Relaxed structures from a DFT study of the aqueous cleavage of the Ga-O bond of Ga(OH)2(H2O)-OSi(OH)3 (a cluster model of a silicate of Ga) by acid hydrolysis with H3O⁺; 3 further explicit waters, hydrolysis

They can include metastable forms and fragments. Learned potentials proposed many of the starting structures.

The reactants' complex (1 Ga, 16 H, 11 O and 1 Si atoms, charge +1, singlet), relaxed in B3LYP-D4 in a continuum of water:
29
pbc="F F F"
O -0.92 -3.126 0.072
Si -0.801 -2.523 -1.443
O -1.749 -3.533 -2.316
O 0.774 -2.578 -1.968
O -1.244 -0.985 -1.574
Ga -1.074 0.641 -0.799
O -2.263 1.882 -1.372
O -1.181 0.4 1.116
O 0.744 1.224 -1.038
O -0.802 2.718 2.335
O 1.196 3.265 0.48
O 0.59 -1.436 1.684
O 2.256 -0.836 -0.418
H -0.405 -2.65 0.762
H -1.859 -3.366 -3.263
H 1.192 -3.451 -2.038
H -2.131 2.737 -0.934
H -1.058 1.253 1.632
H 1.411 0.502 -0.815
H 0.967 2.044 -0.475
H -0.506 -0.27 1.454
H -0.517 2.674 3.262
H -1.591 3.286 2.335
H 1.051 4.117 0.039
H 0.489 3.195 1.163
H 1.364 -1.234 1.106
H 0.934 -1.61 2.573
H 3.22 -0.823 -0.517
H 1.914 -1.517 -1.045

The products' complex (1 Ga, 16 H, 11 O and 1 Si atoms, charge +1, singlet), relaxed in B3LYP-D4 in a continuum of water:
29
pbc="F F F"
O -0.049 -2.406 1.413
Si -1.453 -2.858 0.672
O -1.785 -4.444 0.803
O -2.748 -2.108 1.292
O -1.127 -2.373 -0.873
Ga -0.842 1.141 0.447
O -0.323 2.883 0.351
O -2.414 0.541 1.165
O -0.836 0.309 -1.287
O 1.085 1.068 -2.798
O 1.984 2.915 -1.025
O 2.916 0.836 0.445
O 0.598 0.248 1.358
H 0.085 -2.676 2.336
H -1.148 -5.101 0.486
H -2.705 -1.109 1.287
H -1.031 3.471 0.045
H -2.607 0.954 2.022
H -0.896 -0.682 -1.25
H -0.056 0.569 -1.905
H 1.762 0.383 -2.911
H 1.515 1.779 -2.258
H -1.729 -2.664 -1.577
H 1.134 3.063 -0.529
H 2.378 3.785 -1.186
H 3.534 1.107 1.142
H 2.731 1.654 -0.082
H 0.481 -0.737 1.403
H 1.547 0.453 1.017
